Relaxed structures from a DFT study of Sc on Ga's site at the extrinsic stacking fault on (0001) in GaN (P63mc)

They can include metastable forms and reference structures, such as a clean host or a free molecule. Learned potentials proposed many of the starting structures, and made any amorphous part.

A guest at one site (Ga131N132Sc), relaxed in r2SCAN:
264
Lattice="9.551 -5.5143 0 0 11.0286 0 0 0 28.5262" pbc="T T T"
N 4.776 -2.757 1.944
N 7.96 -2.757 1.944
N 0 0 1.944
N 3.184 0 1.944
N 6.368 0 1.944
N 1.592 2.757 1.944
N 4.775 2.757 1.944
N 7.959 2.757 1.944
N 0 5.514 1.944
N 3.184 5.514 1.944
N 6.368 5.514 1.944
N 1.592 8.272 1.944
Ga 6.368 -3.676 2.583
Ga 1.592 -0.919 2.585
Ga 4.776 -0.919 2.584
Ga 7.96 -0.919 2.583
Ga 0 1.838 2.585
Ga 3.184 1.838 2.585
Ga 6.367 1.838 2.583
Ga 1.592 4.595 2.584
Ga 4.776 4.595 2.583
Ga 7.96 4.595 2.584
Ga 0.001 7.353 2.583
Ga 3.184 7.353 2.583
N 6.368 -3.676 4.533
N 1.592 -0.919 4.535
N 4.776 -0.919 4.535
N 7.96 -0.92 4.533
N 0 1.838 4.535
N 3.184 1.838 4.535
N 6.367 1.838 4.533
N 1.592 4.596 4.535
N 4.776 4.595 4.533
N 7.959 4.595 4.535
N 0.001 7.353 4.533
N 3.184 7.353 4.533
Ga 4.776 -2.759 5.173
Ga 7.959 -2.757 5.175
Ga 0 0 5.175
Ga 3.184 0 5.175
Ga 6.369 0 5.173
Ga 1.592 2.757 5.175
Ga 4.776 2.757 5.175
Ga 7.959 2.756 5.173
Ga -0.001 5.515 5.173
Ga 3.185 5.515 5.173
Ga 6.366 5.515 5.173
Ga 1.592 8.271 5.175
N 7.96 -2.757 7.126
N 3.186 -0.001 7.126
N 6.371 0 7.122
N 9.549 0.003 7.122
N 1.592 2.759 7.126
N 4.776 2.757 7.126
N 7.958 2.754 7.122
N 3.186 5.517 7.122
N 6.364 5.514 7.122
N 9.55 5.513 7.126
N 1.592 8.271 7.126
N 4.777 8.268 7.122
Ga 6.369 -3.678 7.767
Ga 1.592 -0.919 7.766
Ga 4.782 -0.923 7.757
Ga 7.962 -0.919 7.767
Ga 0 1.838 7.765
Ga 3.184 1.838 7.766
Ga 6.367 1.836 7.767
Ga 1.592 4.602 7.757
Ga 4.774 4.595 7.767
Ga 7.953 4.592 7.757
Ga 0 7.354 7.767
Ga 3.185 7.354 7.767
N 1.592 -0.917 9.718
N 4.792 -0.928 9.702
N 7.965 -0.921 9.719
N 0.002 1.837 9.718
N 3.182 1.837 9.718
N 6.364 1.834 9.719
N 9.55 1.844 9.719
N 1.592 4.613 9.702
N 4.77 4.594 9.719
N 7.944 4.586 9.702
N 6.372 7.348 9.719
N 3.186 7.358 9.719
Ga 3.205 -0.012 10.338
Ga 1.592 2.781 10.338
Ga 9.531 5.502 10.338
Ga 4.782 -2.76 10.358
Ga 7.962 -2.759 10.36
Ga 6.373 -0.004 10.358
Ga 4.773 2.755 10.36
Ga 7.953 2.755 10.358
Ga 0.001 5.521 10.358
Ga 3.183 5.521 10.358
Ga 6.363 5.51 10.358
Ga 1.592 8.274 10.36
N 7.963 -2.759 12.316
N 3.271 -0.05 12.279
N 6.387 -0.007 12.313
N 9.548 0.02 12.313
N 7.944 2.744 12.313
N 4.773 2.755 12.316
N 1.592 2.857 12.279
N 3.188 5.534 12.313
N 6.349 5.507 12.313
N 9.465 5.464 12.279
N 1.592 8.275 12.316
N 4.791 8.258 12.313
Ga 6.372 -1.84 12.959
Ga 9.543 -1.81 12.955
Sc 1.592 0.919 12.958
Ga 4.804 0.912 12.955
Ga 7.96 0.919 12.961
Ga 3.193 3.704 12.955
Ga 6.364 3.674 12.959
Ga 9.532 3.654 12.955
Ga 1.592 6.438 12.959
Ga 4.776 6.433 12.961
Ga 7.931 6.427 12.955
Ga 3.204 9.169 12.955
N 7.958 -4.593 14.914
N 6.366 -1.838 14.914
N 9.549 -1.838 14.914
N 4.777 0.921 14.914
N 7.96 0.919 14.916
N 3.186 3.677 14.914
N 6.369 3.677 14.914
N 1.592 6.432 14.914
N 4.776 6.433 14.916
N 0.001 9.188 14.914
N 3.183 9.188 14.914
N 1.592 0.919 15.022
Ga 6.366 -3.675 15.559
Ga 9.54 -3.67 15.587
Ga 4.775 -0.918 15.557
Ga 7.957 -0.918 15.559
Ga 3.195 1.844 15.587
Ga 6.369 1.84 15.559
Ga 1.592 4.594 15.557
Ga 4.778 4.596 15.559
Ga 7.961 4.596 15.557
Ga 0.001 7.35 15.559
Ga 3.183 7.35 15.559
Ga 1.592 10.097 15.587
N 6.366 -3.674 17.512
N 9.542 -3.671 17.534
N 4.774 -0.918 17.511
N 7.957 -0.918 17.512
N 3.193 1.843 17.534
N 6.369 1.84 17.512
N 1.592 4.593 17.511
N 4.778 4.596 17.512
N 7.961 4.596 17.511
N 0.001 7.35 17.512
N 3.183 7.35 17.512
N 1.592 10.098 17.534
Ga 4.773 -2.757 18.155
Ga 7.952 -2.753 18.165
Ga 0 0 18.162
Ga 3.184 0 18.162
Ga 6.366 0.002 18.155
Ga 1.592 2.757 18.162
Ga 4.783 2.761 18.165
Ga 7.962 2.757 18.155
Ga -0.001 5.512 18.155
Ga 3.185 5.512 18.155
Ga 6.369 5.516 18.155
Ga 1.592 8.263 18.165
N 4.775 -2.757 20.107
N 7.956 -2.755 20.114
N 0 0 20.111
N 3.184 0 20.111
N 6.367 0.001 20.107
N 1.592 2.757 20.111
N 4.779 2.759 20.114
N 7.96 2.757 20.107
N 0 5.513 20.107
N 3.184 5.513 20.107
N 6.368 5.515 20.107
N 1.592 8.268 20.114
Ga 6.366 -3.676 20.75
Ga 4.776 -0.919 20.749
Ga 7.958 -0.918 20.75
Ga -0.001 1.839 20.749
Ga 3.185 1.839 20.749
Ga 6.369 1.838 20.75
Ga 1.592 4.596 20.749
Ga 4.777 4.597 20.75
Ga 7.959 4.595 20.749
Ga -0.001 7.351 20.75
Ga 3.185 7.351 20.75
Ga 1.592 10.108 20.749
N 6.367 -3.677 22.7
N 1.592 -0.919 22.7
N 4.776 -0.919 22.699
N 7.959 -0.918 22.7
N 0 1.838 22.7
N 3.184 1.838 22.7
N 6.368 1.838 22.7
N 1.592 4.596 22.699
N 4.776 4.596 22.7
N 7.959 4.595 22.699
N 0 7.352 22.7
N 3.184 7.352 22.7
Ga 4.776 -2.757 23.34
Ga 7.959 -2.757 23.339
Ga 0 0 23.339
Ga 3.184 0 23.339
Ga 6.367 0 23.34
Ga 1.592 2.757 23.339
Ga 4.776 2.757 23.339
Ga 7.959 2.757 23.34
Ga 0 5.514 23.34
Ga 3.184 5.514 23.34
Ga 6.368 5.514 23.34
Ga 1.592 8.271 23.339
N 4.776 -2.757 25.29
N 7.959 -2.757 25.289
N 0 0 25.289
N 3.184 0 25.289
N 6.367 0 25.29
N 1.592 2.757 25.289
N 4.776 2.757 25.289
N 7.959 2.757 25.29
N 0 5.514 25.29
N 3.184 5.514 25.29
N 6.368 5.514 25.29
N 1.592 8.271 25.289
Ga 6.368 -3.676 25.93
Ga 1.592 -0.919 25.929
Ga 4.776 -0.919 25.93
Ga 7.959 -0.919 25.93
Ga 0 1.838 25.929
Ga 3.184 1.838 25.929
Ga 6.368 1.838 25.93
Ga 1.592 4.595 25.93
Ga 4.776 4.595 25.93
Ga 7.96 4.595 25.93
Ga 0 7.352 25.93
Ga 3.184 7.352 25.93
N 6.368 -3.676 27.88
N 1.592 -0.919 27.88
N 4.776 -0.919 27.88
N 7.959 -0.919 27.88
N 0 1.838 27.88
N 3.184 1.838 27.88
N 6.368 1.838 27.88
N 1.592 4.595 27.88
N 4.776 4.595 27.88
N 7.96 4.595 27.88
N 0 7.352 27.88
N 3.184 7.352 27.88
Ga 4.776 -2.757 28.52
Ga 7.96 -2.757 28.52
Ga 0 0 28.52
Ga 3.184 0 28.52
Ga 6.368 0 28.52
Ga 1.592 2.757 28.52
Ga 4.776 2.757 28.52
Ga 7.959 2.757 28.52
Ga 0 5.514 28.52
Ga 3.184 5.514 28.52
Ga 6.368 5.514 28.52
Ga 1.592 8.272 28.52

A guest at one site (Ga131N132Sc), relaxed in r2SCAN:
264
Lattice="9.551 -5.5143 0 0 11.0286 0 0 0 28.5262" pbc="T T T"
N 4.776 -2.757 1.946
N 7.96 -2.758 1.946
N 0.001 0 1.946
N 3.184 0 1.946
N 6.368 0 1.946
N 1.593 2.757 1.946
N 4.776 2.757 1.946
N 7.96 2.757 1.946
N 0.001 5.514 1.946
N 3.184 5.514 1.946
N 6.368 5.514 1.946
N 1.593 8.271 1.946
Ga 6.368 -3.677 2.586
Ga 1.593 -0.919 2.586
Ga 4.776 -0.919 2.586
Ga 7.96 -0.92 2.586
Ga 0.001 1.838 2.586
Ga 3.184 1.838 2.586
Ga 6.368 1.838 2.586
Ga 1.593 4.595 2.586
Ga 4.776 4.595 2.586
Ga 7.96 4.595 2.586
Ga 0.001 7.352 2.586
Ga 3.184 7.352 2.586
N 6.368 -3.677 4.536
N 1.592 -0.919 4.536
N 4.776 -0.919 4.536
N 7.96 -0.92 4.536
N 0.001 1.837 4.536
N 3.184 1.838 4.536
N 6.368 1.837 4.536
N 1.593 4.595 4.536
N 4.776 4.595 4.536
N 7.96 4.595 4.536
N 0.001 7.352 4.536
N 3.184 7.352 4.536
Ga 4.777 -2.758 5.176
Ga 7.96 -2.758 5.176
Ga 0 -0.001 5.177
Ga 3.184 0 5.176
Ga 6.368 -0.001 5.177
Ga 1.593 2.757 5.176
Ga 4.776 2.757 5.176
Ga 7.96 2.756 5.176
Ga 0.001 5.514 5.176
Ga 3.184 5.514 5.177
Ga 6.368 5.514 5.176
Ga 1.592 8.271 5.176
N 4.777 -2.757 7.126
N 7.96 -2.759 7.126
N 3.184 0 7.126
N 6.369 -0.001 7.127
N 1.593 2.757 7.126
N 4.776 2.757 7.126
N 7.96 2.756 7.126
N 0.001 5.514 7.126
N 3.184 5.515 7.127
N 6.367 5.514 7.126
N 1.592 8.271 7.126
N 0 11.028 7.127
Ga 6.368 -3.677 7.769
Ga 1.593 -0.92 7.766
Ga 4.776 -0.92 7.766
Ga 7.962 -0.921 7.765
Ga 0.001 1.838 7.766
Ga 3.184 1.838 7.767
Ga 6.368 1.838 7.766
Ga 1.593 4.595 7.766
Ga 4.776 4.595 7.766
Ga 7.958 4.593 7.765
Ga 0.001 7.352 7.769
Ga 3.184 7.354 7.765
N 6.368 -3.677 9.72
N 1.592 -0.919 9.717
N 4.777 -0.919 9.717
N 7.966 -0.923 9.715
N 0.001 1.837 9.717
N 3.184 1.838 9.717
N 6.368 1.837 9.717
N 1.594 4.595 9.717
N 4.775 4.595 9.717
N 7.954 4.592 9.715
N 0.001 7.352 9.72
N 3.184 7.359 9.715
Ga 6.374 -0.004 10.348
Ga 3.184 5.521 10.348
Ga 9.546 5.51 10.348
Ga 4.777 -2.755 10.358
Ga 7.962 -2.759 10.358
Ga 3.184 0 10.355
Ga 1.593 2.757 10.355
Ga 4.776 2.757 10.355
Ga 7.958 2.755 10.358
Ga 0.003 5.513 10.358
Ga 6.366 5.513 10.358
Ga 1.592 8.274 10.358
N 4.778 -2.752 12.312
N 7.964 -2.762 12.312
N 3.184 0.002 12.31
N 6.384 -0.009 12.295
N 1.594 2.756 12.31
N 4.775 2.756 12.31
N 7.956 2.753 12.312
N 0.006 5.512 12.312
N 3.184 5.532 12.295
N 6.363 5.512 12.312
N 9.536 5.505 12.295
N 1.591 8.277 12.312
Ga 1.572 0.907 12.934
Ga 4.797 0.907 12.934
Ga 3.184 3.699 12.934
Ga 3.184 -1.835 12.956
Ga 6.374 -1.841 12.954
Ga 7.965 0.914 12.954
Ga 0.004 3.674 12.956
Ga 6.365 3.674 12.956
Ga 9.546 3.674 12.954
Ga 1.594 6.439 12.954
Ga 4.775 6.439 12.954
Ga 7.955 6.429 12.954
N 6.384 -1.851 14.908
N 3.184 -1.835 14.912
N 1.506 0.869 14.874
N 4.862 0.869 14.874
N 7.979 0.912 14.908
N 0.004 3.674 14.912
N 6.365 3.674 14.912
N 9.536 3.663 14.908
N 3.184 3.775 14.874
N 7.941 6.426 14.908
N 1.589 6.453 14.908
N 4.78 6.453 14.908
Ga 6.368 -3.677 15.556
Ga 9.523 -3.683 15.55
Ga 4.796 -0.941 15.55
Ga 7.964 -0.922 15.554
Sc 3.184 1.838 15.556
Ga 6.397 1.831 15.55
Ga 1.584 4.623 15.55
Ga 4.785 4.623 15.55
Ga 7.956 4.593 15.554
Ga 0.001 7.352 15.556
Ga 3.184 7.357 15.554
Ga 1.572 10.088 15.55
N 6.368 -3.677 17.511
N 9.55 -3.675 17.509
N 4.776 -0.922 17.509
N 7.959 -0.919 17.509
N 6.37 1.839 17.509
N 1.591 4.596 17.509
N 4.778 4.596 17.509
N 7.961 4.595 17.509
N 0.001 7.352 17.511
N 3.184 7.351 17.509
N 1.593 10.107 17.509
N 3.184 1.838 17.619
Ga 7.958 -2.757 18.155
Ga 0.002 0 18.155
Ga 3.184 -0.014 18.183
Ga 6.367 0 18.155
Ga 9.55 0.001 18.155
Ga 1.581 2.764 18.183
Ga 4.788 2.764 18.183
Ga 7.962 2.758 18.155
Ga 3.184 5.513 18.155
Ga 6.37 5.515 18.155
Ga 1.592 8.269 18.155
Ga 4.776 8.269 18.155
N 7.959 -2.757 20.107
N 0.001 0 20.107
N 3.184 -0.011 20.127
N 6.367 0 20.107
N 1.583 2.762 20.127
N 4.785 2.762 20.127
N 7.961 2.757 20.107
N 0 5.515 20.107
N 3.184 5.513 20.107
N 6.369 5.515 20.107
N 1.592 8.27 20.107
N 4.776 8.27 20.107
Ga 6.368 -3.677 20.748
Ga 7.96 -0.919 20.748
Ga 3.184 1.838 20.744
Ga 7.96 4.595 20.748
Ga 0.001 7.352 20.748
Ga 3.184 7.352 20.748
Ga 9.547 -3.678 20.755
Ga 4.78 -0.923 20.755
Ga 6.373 1.837 20.755
Ga 1.591 4.6 20.755
Ga 4.778 4.6 20.755
Ga 1.589 10.105 20.755
N 6.368 -3.677 22.699
N 9.55 -3.678 22.704
N 4.778 -0.921 22.704
N 7.96 -0.92 22.699
N 3.184 1.838 22.699
N 6.37 1.836 22.704
N 1.593 4.597 22.704
N 4.776 4.597 22.704
N 7.959 4.595 22.699
N 0.001 7.352 22.699
N 3.184 7.352 22.699
N 1.59 10.108 22.704
Ga 7.959 -2.757 23.342
Ga 3.184 0 23.339
Ga 6.369 -0.001 23.343
Ga 1.593 2.756 23.339
Ga 4.776 2.756 23.339
Ga 7.961 2.757 23.342
Ga 0 5.514 23.342
Ga 3.184 5.515 23.343
Ga 6.369 5.514 23.342
Ga 1.592 8.27 23.342
Ga 4.776 8.27 23.342
Ga -0.001 11.027 23.343
N 4.776 -2.758 25.292
N 7.959 -2.757 25.292
N 0 -0.001 25.293
N 3.184 -0.001 25.291
N 6.368 -0.001 25.293
N 1.592 2.757 25.291
N 4.776 2.757 25.291
N 7.96 2.757 25.292
N 0 5.514 25.292
N 3.184 5.514 25.293
N 6.369 5.514 25.292
N 1.593 8.27 25.292
Ga 6.368 -3.677 25.933
Ga 1.593 -0.92 25.931
Ga 4.776 -0.92 25.931
Ga 7.96 -0.92 25.933
Ga 0.001 1.838 25.931
Ga 3.184 1.838 25.931
Ga 6.368 1.838 25.931
Ga 1.592 4.595 25.931
Ga 4.776 4.595 25.931
Ga 7.96 4.595 25.933
Ga 0.001 7.352 25.933
Ga 3.184 7.352 25.933
N 6.368 -3.677 27.883
N 1.593 -0.92 27.882
N 4.776 -0.92 27.882
N 7.96 -0.92 27.883
N 0.001 1.838 27.882
N 3.184 1.838 27.881
N 6.368 1.838 27.882
N 1.592 4.595 27.882
N 4.776 4.595 27.882
N 7.96 4.595 27.883
N 0.001 7.352 27.883
N 3.184 7.352 27.883
Ga 4.776 -2.757 28.522
Ga 7.96 -2.758 28.522
Ga 0.001 0 28.522
Ga 3.184 0 28.522
Ga 6.368 0 28.522
Ga 1.593 2.757 28.522
Ga 4.776 2.757 28.522
Ga 7.96 2.757 28.522
Ga 0.001 5.514 28.522
Ga 3.184 5.514 28.522
Ga 6.368 5.514 28.522
Ga 1.593 8.271 28.522

A guest at one site (Ga131N132Sc), relaxed in r2SCAN:
264
Lattice="9.551 -5.5143 0 0 11.0286 0 0 0 28.5262" pbc="T T T"
N 4.775 -2.757 1.941
N 7.96 -2.758 1.945
N 0 0 1.946
N 3.182 -0.001 1.945
N 6.367 0 1.941
N 1.59 2.757 1.945
N 4.775 2.757 1.941
N 7.959 2.758 1.945
N 0 5.514 1.941
N 3.183 5.514 1.941
N 6.368 5.513 1.945
N 1.592 8.273 1.945
Ga 6.366 -3.676 2.581
Ga 1.59 -0.918 2.588
Ga 4.776 -0.92 2.582
Ga 7.959 -0.918 2.582
Ga 0 1.837 2.588
Ga 3.184 1.838 2.581
Ga 6.366 1.838 2.582
Ga 1.591 4.596 2.582
Ga 4.775 4.594 2.582
Ga 7.96 4.596 2.588
Ga 0 7.352 2.581
Ga 3.184 7.352 2.582
N 6.365 -3.675 4.53
N 1.59 -0.918 4.542
N 4.777 -0.92 4.531
N 7.959 -0.917 4.531
N 0 1.836 4.542
N 3.185 1.839 4.53
N 6.365 1.837 4.531
N 1.591 4.597 4.531
N 4.774 4.594 4.531
N 7.961 4.596 4.542
N 0 7.35 4.53
N 3.185 7.352 4.531
Ga 4.775 -2.757 5.175
Ga 7.955 -2.754 5.17
Ga 0 0 5.193
Ga 3.188 0.002 5.17
Ga 6.367 0 5.173
Ga 1.596 2.76 5.17
Ga 4.776 2.757 5.175
Ga 7.958 2.752 5.17
Ga 0 5.513 5.175
Ga 3.183 5.514 5.173
Ga 6.362 5.516 5.17
Ga 1.592 8.266 5.17
N 4.774 -2.757 7.127
N 7.949 -2.75 7.117
N 3.195 0.004 7.117
N 6.367 0 7.123
N 7.957 2.745 7.117
N 1.601 2.765 7.117
N 4.776 2.758 7.127
N 0 5.513 7.127
N 3.183 5.514 7.123
N 6.356 5.519 7.117
N 1.594 8.259 7.117
N 0 0 7.162
Ga 6.367 -3.676 7.768
Ga 1.62 -0.936 7.752
Ga 4.781 -0.92 7.769
Ga 7.957 -0.914 7.769
Ga 3.184 1.838 7.768
Ga 6.364 1.834 7.769
Ga 0 1.871 7.752
Ga 1.594 4.6 7.769
Ga 4.77 4.594 7.769
Ga 7.93 4.578 7.751
Ga 3.187 7.348 7.769
Ga 0 7.352 7.768
N 6.371 -3.679 9.721
N 1.692 -0.977 9.686
N 4.797 -0.926 9.721
N 7.954 -0.897 9.721
N 3.18 1.836 9.721
N 6.351 1.822 9.721
N 0 1.954 9.686
N 7.859 4.537 9.686
N 1.597 4.617 9.721
N 4.754 4.589 9.721
N 3.2 7.337 9.721
N 0 7.357 9.721
Sc 0 0 10.321
Ga 4.779 -2.759 10.362
Ga 7.948 -2.726 10.362
Ga 3.216 -0.006 10.362
Ga 6.367 0 10.369
Ga 7.938 2.732 10.362
Ga 1.603 2.788 10.362
Ga 4.772 2.755 10.362
Ga 0 5.518 10.362
Ga 3.184 5.514 10.369
Ga 6.335 5.508 10.362
Ga 1.613 8.246 10.362
N 4.774 -2.757 12.317
N 7.956 -2.756 12.319
N 3.186 0.002 12.319
N 6.367 0 12.323
N 1.595 2.759 12.319
N 4.776 2.758 12.317
N 7.959 2.754 12.319
N 0 5.513 12.317
N 3.184 5.514 12.323
N 6.364 5.516 12.319
N 1.592 8.268 12.319
N 0 0 12.397
Ga 7.952 -4.591 12.982
Ga 3.183 -1.838 12.961
Ga 6.365 -1.838 12.965
Ga 1.599 0.923 12.982
Ga 4.777 0.921 12.965
Ga 7.96 0.916 12.965
Ga 0 3.675 12.961
Ga 3.186 3.677 12.965
Ga 6.368 3.677 12.961
Ga 1.591 6.431 12.965
Ga 4.774 6.435 12.965
Ga 0 9.182 12.982
N 7.951 -4.591 14.932
N 3.182 -1.837 14.915
N 6.365 -1.838 14.918
N 1.599 0.923 14.932
N 4.777 0.921 14.918
N 7.96 0.917 14.918
N 0 3.675 14.915
N 3.186 3.677 14.918
N 6.368 3.677 14.915
N 1.591 6.431 14.918
N 4.774 6.435 14.918
N 0 9.181 14.932
Ga 6.362 -3.673 15.566
Ga 1.591 -0.919 15.562
Ga 4.774 -0.918 15.558
Ga 7.958 -0.921 15.558
Ga 0 1.838 15.562
Ga 3.189 1.841 15.566
Ga 6.369 1.839 15.558
Ga 1.592 4.593 15.558
Ga 4.777 4.597 15.558
Ga 7.959 4.595 15.562
Ga 0 7.346 15.566
Ga 3.181 7.353 15.558
N 6.364 -3.675 17.517
N 1.592 -0.919 17.515
N 4.774 -0.919 17.511
N 7.959 -0.92 17.512
N 0 1.838 17.515
N 3.186 1.84 17.517
N 6.368 1.838 17.511
N 1.592 4.594 17.511
N 4.776 4.596 17.511
N 7.958 4.595 17.515
N 0 7.349 17.517
N 3.182 7.353 17.511
Ga 4.773 -2.756 18.157
Ga 7.958 -2.757 18.157
Ga 0 0 18.157
Ga 3.183 0 18.157
Ga 6.367 0 18.154
Ga 1.592 2.757 18.157
Ga 4.777 2.758 18.157
Ga 7.959 2.757 18.157
Ga 0 5.512 18.157
Ga 3.183 5.514 18.154
Ga 6.367 5.515 18.157
Ga 1.591 8.271 18.157
N 4.774 -2.757 20.107
N 7.959 -2.757 20.107
N 0 0 20.107
N 3.183 0 20.107
N 6.367 0 20.105
N 1.592 2.757 20.107
N 4.776 2.758 20.107
N 7.959 2.757 20.107
N 0 5.513 20.107
N 3.183 5.514 20.105
N 6.367 5.514 20.107
N 1.591 8.271 20.107
Ga 6.366 -3.676 20.746
Ga 1.591 -0.919 20.747
Ga 4.775 -0.919 20.747
Ga 7.958 -0.919 20.747
Ga 0 1.838 20.747
Ga 3.184 1.838 20.746
Ga 6.367 1.838 20.747
Ga 1.592 4.595 20.747
Ga 4.775 4.596 20.747
Ga 7.959 4.595 20.747
Ga 0 7.352 20.746
Ga 3.183 7.352 20.747
N 6.367 -3.676 22.697
N 1.591 -0.919 22.697
N 4.775 -0.919 22.697
N 7.959 -0.919 22.697
N 0 1.838 22.697
N 3.183 1.838 22.697
N 6.367 1.838 22.697
N 1.592 4.595 22.697
N 4.775 4.595 22.697
N 7.959 4.595 22.697
N 0 7.352 22.697
N 3.183 7.352 22.697
Ga 4.775 -2.757 23.337
Ga 7.959 -2.757 23.337
Ga 0 0 23.337
Ga 3.183 0 23.337
Ga 6.367 0 23.338
Ga 1.591 2.757 23.337
Ga 4.775 2.757 23.337
Ga 7.959 2.757 23.337
Ga 0 5.514 23.337
Ga 3.183 5.514 23.338
Ga 6.367 5.514 23.337
Ga 1.591 8.271 23.337
N 4.775 -2.757 25.288
N 7.959 -2.758 25.288
N 0 0 25.288
N 3.183 0 25.288
N 6.367 0 25.288
N 1.591 2.757 25.288
N 4.775 2.757 25.288
N 7.959 2.757 25.288
N 0 5.514 25.288
N 3.183 5.514 25.288
N 6.367 5.514 25.288
N 1.591 8.272 25.288
Ga 6.367 -3.676 25.928
Ga 1.591 -0.919 25.928
Ga 4.775 -0.919 25.928
Ga 7.959 -0.919 25.928
Ga 0 1.838 25.928
Ga 3.183 1.838 25.928
Ga 6.367 1.838 25.928
Ga 1.591 4.595 25.928
Ga 4.775 4.595 25.928
Ga 7.959 4.595 25.928
Ga 0 7.353 25.928
Ga 3.183 7.352 25.928
N 6.367 -3.677 27.879
N 1.591 -0.919 27.879
N 4.775 -0.919 27.878
N 7.959 -0.92 27.878
N 0 1.838 27.879
N 3.183 1.838 27.879
N 6.368 1.838 27.878
N 1.591 4.595 27.878
N 4.776 4.596 27.878
N 7.959 4.595 27.879
N 0 7.353 27.879
N 3.183 7.353 27.878
Ga 4.775 -2.757 28.517
Ga 7.959 -2.758 28.52
Ga 0 0 28.521
Ga 3.183 0 28.52
Ga 6.367 0 28.518
Ga 1.591 2.757 28.52
Ga 4.775 2.757 28.517
Ga 7.959 2.758 28.52
Ga 0 5.514 28.517
Ga 3.183 5.514 28.518
Ga 6.368 5.514 28.52
Ga 1.591 8.272 28.52
